Relaxed crystal structures

YbO (Fm-3m), relaxed in r2SCAN:
{"group": "Fm-3m", "cell": {"a": 4.771}, "sites": [["Yb", "4a", 0, 0, 0], ["O", "4b", 0.5, 0.5, 0.5]]}

CdZn4O5 (I-4m2), relaxed in r2SCAN:
{"group": "I-4m2", "cell": {"a": 3.276, "c": 23.46}, "sites": [["Cd", "2a", 0, 0, 0], ["Zn", "4e", 0, 0, 0.2028], ["Zn", "4e", 0, 0, 0.3914], ["O", "2c", 0, 0.5, 0.25], ["O", "4f", 0, 0.5, 0.0615], ["O", "4f", 0, 0.5, 0.6557]]}

Lu2HgO4 (C2/m), relaxed in r2SCAN:
{"group": "C2/m", "cell": {"a": 13.432, "b": 3.504, "c": 9.986, "beta": 123.26}, "sites": [["Lu", "4i", 0.1192, 0, 0.4637], ["Lu", "4i", 0.3412, 0, 0.1979], ["Hg", "4i", 0.3872, 0, 0.839], ["O", "4i", 0.0829, 0, 0.6524], ["O", "4i", 0.2656, 0, 0.3879], ["O", "4i", 0.298, 0, 0.9467], ["O", "4i", 0.4655, 0, 0.7178]]}
